Relaxed structures from a DFT study of these cases:
- the Mn-H pair (Mn on Al's site and interstitial H) in Al (Fm-3m); 108-site supercell
- Mn on Al's site in Al (Fm-3m); 108-site supercell
- interstitial H in Al (Fm-3m); 108-site supercell

They can include metastable forms, forms that only their symmetry keeps from distorting, and reference structures, such as a clean host or a free molecule. Many lattices were held, and may come from another functional. Learned potentials proposed many of the starting structures, and made any amorphous part.

A supercell with Mn in place of Al and interstitial H (107 Al, 1 H and 1 Mn atoms, net moment 2.5 μB), relaxed in r2SCAN:
109
Lattice="0 0 11.9621 11.9621 0 0 0 11.9621 0" pbc="T T T"
Al 0.022 0 0
Al 1.998 1.994 -0.001
Al 6.013 1.971 0
Al 3.988 3.989 0.001
Al 7.975 4.009 0
Al 1.989 5.976 0
Al 9.969 5.985 -0.001
Al 0.002 7.976 0.001
Al 7.973 7.97 0.002
Al 9.946 10 0
Al 3.982 11.96 0.002
H 7.031 11.018 0.944
Al 1.999 0.001 1.992
Al 9.946 0 1.962
Al 5.939 0.07 2.035
Al 3.975 2.01 1.993
Al 7.974 1.971 1.962
Al 11.956 1.986 1.985
Al 1.99 3.995 1.998
Al 5.99 3.984 1.985
Al 9.96 3.982 1.985
Al 0.008 5.977 1.998
Al 3.987 5.983 1.999
Al 7.976 5.987 1.992
Al 1.995 7.975 1.999
Al 5.994 7.993 1.981
Al 9.985 7.962 1.993
Al 8.045 9.927 2.035
Al 4.006 9.981 1.981
Al 11.959 9.977 1.985
Al 0.002 -0.001 3.986
Al 3.965 0.006 4.009
Al 1.986 2.003 3.993
Al 5.982 2.01 4
Al 9.959 1.984 3.976
Al 0 3.987 3.985
Al 3.983 3.995 3.992
Al 7.974 3.989 3.986
Al 1.993 5.98 3.988
Al 5.976 5.983 3.987
Al 9.978 5.973 3.993
Al 0.008 7.97 3.992
Al 3.993 7.981 3.982
Al 7.981 7.953 4.009
Al 1.995 9.963 3.987
Al 5.994 9.981 3.969
Al 9.985 9.969 4
Al 7.973 11.96 3.992
Al 1.989 0 5.986
Al 5.982 0.001 5.975
Al 9.969 0.001 5.977
Al 0.001 1.996 5.982
Al 3.982 2.003 5.989
Al 7.975 1.994 5.977
Al 1.992 3.99 5.983
Al 5.977 3.995 5.985
Al 9.971 3.989 5.982
Al 0.003 5.979 5.983
Al 3.987 5.98 5.982
Al 7.975 5.976 5.986
Al 1.993 7.974 5.982
Al 5.976 7.975 5.98
Al 9.978 7.969 5.989
Al 0.008 9.964 5.985
Al 3.987 9.963 5.98
Al 7.976 9.97 5.975
Al 0 0.001 7.975
Al 3.988 -0.001 7.973
Al 7.975 0 7.953
Al 1.993 1.996 7.974
Al 5.99 1.986 7.981
Al 9.962 1.987 7.979
Al 0.002 3.989 7.973
Al 3.99 3.987 7.975
Al 7.976 3.988 7.975
Al 1.992 5.979 7.972
Al 5.977 5.977 7.967
Al 9.971 5.98 7.974
Al 0 7.977 7.975
Al 3.983 7.97 7.967
Al 7.974 7.976 7.973
Al 1.99 9.964 7.967
Al 5.99 9.977 7.978
Al 9.96 9.977 7.981
Al 1.998 0.001 9.968
Al 6.013 0 9.991
Al 9.951 0.004 9.986
Al 3.999 1.984 9.978
Al 7.978 1.976 9.986
Al 11.958 1.987 9.975
Al 1.993 3.989 9.966
Al 5.99 3.982 9.977
Al 9.962 3.983 9.975
Al 0.001 5.98 9.966
Al 3.982 5.973 9.959
Al 7.975 5.985 9.968
Al 1.986 7.969 9.959
Al 5.982 7.962 9.952
Al 9.959 7.986 9.978
Al 3.975 9.969 9.952
Al 7.974 10 9.991
Al 11.956 9.977 9.977
Mn 8.032 0.057 11.905
Al 5.939 9.927 11.892
Al 9.951 1.976 11.958
Al 0 3.988 11.961
Al 5.982 5.987 11.961
Al 3.965 7.953 11.956
Al 1.999 9.97 11.961

A supercell with Mn in place of Al and interstitial H (107 Al, 1 H and 1 Mn atoms, net moment 2.4 μB), relaxed in r2SCAN:
109
Lattice="0 0 11.9621 11.9621 0 0 0 11.9621 0" pbc="T T T"
Al 3.971 -0.001 0
Mn 7.975 0 0
Al 1.994 1.994 -0.001
Al 5.988 1.966 0.023
Al 9.936 1.961 0
Al 3.981 3.991 0.004
Al 7.97 4.021 0.018
Al 5.976 5.986 0.004
Al 9.968 5.981 -0.001
Al 0.004 7.968 0.004
Al 7.974 7.958 0
Al 1.999 9.964 0.004
Al 9.941 9.975 0.023
Al 0.034 11.957 0.018
Al 9.937 0 1.964
Al 3.991 1.985 1.99
Al 7.975 1.962 1.964
Al 11.954 1.985 1.984
Al 1.995 3.988 1.998
Al 5.985 3.983 1.992
Al 9.959 3.98 1.984
Al 0.001 5.982 1.998
Al 3.983 5.984 2.001
Al 7.973 5.984 1.998
Al 1.997 7.971 2.001
Al 5.99 7.983 1.985
Al 9.96 7.978 1.99
Al 3.995 9.978 1.985
Al 7.973 9.999 1.966
Al 11.957 9.972 1.992
Al 1.996 11.961 1.998
Al 6.011 11.96 1.966
Al 7.974 -0.001 4.005
Al 11.961 0 3.988
Al 2 1.999 3.984
Al 5.991 1.984 3.981
Al 9.96 1.985 3.979
Al 0.005 3.992 3.976
Al 3.989 3.985 3.985
Al 7.974 3.986 3.988
Al 1.997 5.984 3.986
Al 5.977 5.981 3.989
Al 9.974 5.988 3.984
Al 3.986 7.974 3.983
Al 7.973 7.968 3.983
Al 11.96 7.977 3.985
Al 1.993 9.965 3.989
Al 5.984 9.971 3.971
Al 9.959 9.978 3.981
Al 3.981 11.961 3.983
Al 1.992 0.001 5.983
Al 9.964 0.005 5.986
Al 0.028 2.007 5.955
Al 3.987 1.997 5.983
Al 7.98 1.989 5.986
Al 2.004 3.994 5.975
Al 5.982 3.985 5.985
Al 9.982 4.016 5.955
Al 0.007 5.991 5.975
Al 3.987 5.982 5.981
Al 7.975 5.979 5.983
Al 1.994 7.974 5.981
Al 5.971 7.964 5.976
Al 9.972 7.975 5.983
Al 7.968 9.943 5.96
Al 3.976 9.958 5.976
Al 11.96 9.969 5.985
Al 5.956 11.955 5.96
Al 10.047 2.072 7.901
Al 7.901 11.888 7.889
Al 3.987 0 7.976
Al 11.955 0.007 7.98
Al 1.995 1.999 7.973
Al 5.996 1.981 7.988
Al 0.026 4.014 7.968
Al 3.992 3.985 7.977
Al 7.982 3.98 7.98
Al 2 5.988 7.974
Al 5.979 5.978 7.974
Al 9.974 5.982 7.973
Al 3.983 7.97 7.975
Al 7.974 7.975 7.976
Al 11.96 7.979 7.977
Al 1.991 9.966 7.974
Al 5.965 9.952 7.977
Al 9.956 9.983 7.988
H 8.976 1.001 8.922
Al 1.993 0.001 9.968
Al 6.017 0.003 9.996
Al 3.996 1.985 9.977
Al 11.95 1.982 9.971
Al 1.994 3.988 9.964
Al 5.975 3.993 9.982
Al 9.957 3.975 9.971
Al 0.001 5.982 9.964
Al 3.983 5.984 9.965
Al 7.975 5.981 9.968
Al 1.996 7.971 9.965
Al 5.991 7.982 9.977
Al 9.959 7.984 9.977
Al 0.005 9.963 9.982
Al 3.995 9.978 9.977
Al 7.978 10.004 9.996
Al 7.923 2.011 10.073
Al 9.986 11.91 10.073
Al 11.958 3.984 11.957
Al 1.994 5.981 11.96
Al 3.987 7.974 11.96
Al 6.014 10.001 11.96

A supercell with Mn in place of Al and interstitial H (107 Al, 1 H and 1 Mn atoms, net moment 2.5 μB), relaxed in r2SCAN:
109
Lattice="0 0 11.9621 11.9621 0 0 0 11.9621 0" pbc="T T T"
Al 0.018 0 -0.001
Mn 7.996 0.01 0.022
Al 6.02 1.99 0.024
Al 9.949 1.969 0.008
Al 7.981 4.012 0.006
Al 1.989 5.973 0.004
Al 5.981 5.982 0
Al 3.981 7.952 0.022
Al 11.954 7.972 0.004
Al 1.974 9.963 0.022
Al 9.938 10 0
Al 1.997 0 1.992
Al 6.013 0.002 1.963
Al 9.943 0.002 1.968
Al 3.997 1.984 1.984
Al 7.983 1.969 1.974
Al 11.955 1.985 1.986
Al 1.995 3.989 1.998
Al 5.991 3.985 1.991
Al 9.964 3.983 1.99
Al 0 5.978 2
Al 3.985 5.976 2.004
Al 7.973 5.982 1.994
Al 1.99 7.969 2.006
Al 5.989 7.984 1.986
Al 9.961 7.985 1.986
Al 3.997 9.977 1.985
Al 7.975 10 1.964
Al 11.95 9.976 1.989
Al 3.988 0 3.986
Al 7.974 0 4.005
Al 11.955 0 3.981
Al 1.989 2.003 3.981
Al 5.989 1.984 3.98
Al 9.96 1.985 3.981
Al 3.988 3.991 3.982
Al 7.973 3.986 3.987
Al 11.958 3.989 3.983
Al 1.995 5.981 3.988
Al 5.978 5.977 3.985
Al 9.974 5.978 3.987
Al 3.99 7.977 3.987
Al 7.978 7.972 3.98
Al 11.961 7.978 3.986
Al 1.994 9.964 3.99
Al 5.99 9.977 3.979
Al 9.964 9.976 3.975
Al 1.97 0.005 5.957
Al 9.967 0 5.984
Al 3.98 2.019 5.959
Al 7.97 1.99 5.987
Al 11.956 2.003 5.977
Al 1.989 3.996 5.977
Al 5.976 3.988 5.983
Al 9.973 3.989 5.982
Al 0.001 5.981 5.982
Al 3.987 5.982 5.982
Al 7.979 5.973 5.977
Al 1.998 7.977 5.985
Al 5.982 7.953 5.959
Al 9.981 7.969 5.977
Al 0.002 9.964 5.982
Al 3.989 9.966 5.983
Al 7.996 9.963 5.961
Al 5.976 11.957 5.985
Al 3.911 0.065 7.898
Al 6.055 9.905 7.914
Al 11.961 0 7.975
Al 1.971 2.019 7.968
Al 5.985 1.978 7.99
Al 9.959 1.984 7.985
Al 3.99 3.985 7.977
Al 7.973 3.987 7.975
Al 11.956 3.991 7.976
Al 1.995 5.982 7.974
Al 5.976 5.981 7.973
Al 9.978 5.976 7.973
Al 0 7.977 7.977
Al 3.992 7.98 7.979
Al 7.997 7.952 7.968
Al 1.996 9.966 7.977
Al 9.959 9.977 7.984
Al 7.969 11.957 7.966
H 4.994 10.981 8.981
Al 9.938 0.002 10
Al 4.003 1.978 9.972
Al 7.999 1.99 10.007
Al 11.955 1.984 9.977
Al 1.996 3.988 9.964
Al 5.989 3.98 9.977
Al 9.965 3.985 9.978
Al 3.986 5.981 9.963
Al 7.975 5.982 9.968
Al 11.96 5.977 9.965
Al 1.972 7.953 9.969
Al 5.985 7.989 9.972
Al 9.96 7.984 9.977
Al 3.927 9.905 10.043
Al 7.972 10.002 9.995
Al 11.954 9.977 9.977
Al 1.998 11.957 9.964
Al 6.082 0.068 10.069
Al 1.999 1.99 11.957
Al 0 3.986 11.96
Al 3.988 3.987 11.96
Al 9.969 5.982 11.961
Al 7.972 7.964 11.959
Al 6.008 10.002 11.959
Al 3.978 11.957 11.956

A supercell with Mn in place of Al and interstitial H (107 Al, 1 H and 1 Mn atoms, net moment 2.6 μB), relaxed in r2SCAN:
109
Lattice="0 0 11.9621 11.9621 0 0 0 11.9621 0" pbc="T T T"
Al 0.015 0 0
Al 3.939 0 0
H 6.289 0 0
Mn 7.986 0 0
Al 1.994 1.998 0
Al 6.003 2.013 0
Al 9.937 1.965 0
Al 0.001 3.991 0
Al 3.982 3.998 0
Al 7.978 4.01 0
Al 1.991 5.981 0
Al 5.983 5.981 0
Al 9.972 5.981 0
Al 0.001 7.971 0
Al 3.982 7.964 0
Al 7.978 7.952 0
Al 6.003 9.949 0
Al 1.994 9.964 0
Al 9.937 9.997 0
Al 1.994 0 1.998
Al 6.003 0 2.013
Al 9.937 0 1.965
Al 4.005 1.982 1.982
Al 7.972 1.966 1.966
Al 11.954 1.985 1.985
Al 1.993 3.99 2.001
Al 5.99 3.986 1.989
Al 9.961 3.98 1.987
Al 0.004 5.981 2.001
Al 3.988 5.981 1.999
Al 7.977 5.981 1.994
Al 1.993 7.972 2.001
Al 5.99 7.976 1.989
Al 9.961 7.982 1.987
Al 4.005 9.98 1.982
Al 7.972 9.996 1.966
Al 11.954 9.977 1.985
Al 0.001 0 3.991
Al 3.982 0 3.998
Al 7.978 0 4.01
Al 1.993 2.001 3.99
Al 5.99 1.989 3.986
Al 9.961 1.987 3.98
Al -0.001 3.986 3.986
Al 3.988 3.986 3.986
Al 7.975 3.988 3.988
Al 1.992 5.981 3.99
Al 5.977 5.981 3.992
Al 9.975 5.981 3.99
Al -0.001 7.976 3.986
Al 3.988 7.976 3.986
Al 7.975 7.974 3.988
Al 1.993 9.961 3.99
Al 5.99 9.973 3.986
Al 9.961 9.976 3.98
Al 1.991 0 5.981
Al 5.983 0 5.981
Al 9.972 0 5.981
Al 0.004 2.001 5.981
Al 3.988 1.999 5.981
Al 7.977 1.994 5.981
Al 1.992 3.99 5.981
Al 5.977 3.992 5.981
Al 9.975 3.99 5.981
Al 0.002 5.981 5.981
Al 3.983 5.981 5.981
Al 7.976 5.981 5.981
Al 1.992 7.972 5.981
Al 5.977 7.971 5.981
Al 9.975 7.972 5.981
Al 0.004 9.961 5.981
Al 3.988 9.963 5.981
Al 7.977 9.968 5.981
Al 0.001 0 7.971
Al 3.982 0 7.964
Al 7.978 0 7.952
Al 1.993 2.001 7.972
Al 5.99 1.989 7.976
Al 9.961 1.987 7.982
Al -0.001 3.986 7.976
Al 3.988 3.986 7.976
Al 7.975 3.988 7.974
Al 1.992 5.981 7.972
Al 5.977 5.981 7.971
Al 9.975 5.981 7.972
Al -0.001 7.976 7.976
Al 3.988 7.976 7.976
Al 7.975 7.974 7.974
Al 1.993 9.961 7.972
Al 5.99 9.973 7.976
Al 9.961 9.976 7.982
Al 6.003 0 9.949
Al 1.994 0 9.964
Al 9.937 0 9.997
Al 4.005 1.982 9.98
Al 7.972 1.966 9.996
Al 11.954 1.985 9.977
Al 1.993 3.99 9.961
Al 5.99 3.986 9.973
Al 9.961 3.98 9.976
Al 0.004 5.981 9.961
Al 3.988 5.981 9.963
Al 7.977 5.981 9.968
Al 1.993 7.972 9.961
Al 5.99 7.976 9.973
Al 9.961 7.982 9.976
Al 4.005 9.98 9.98
Al 7.972 9.996 9.996
Al 11.954 9.977 9.977
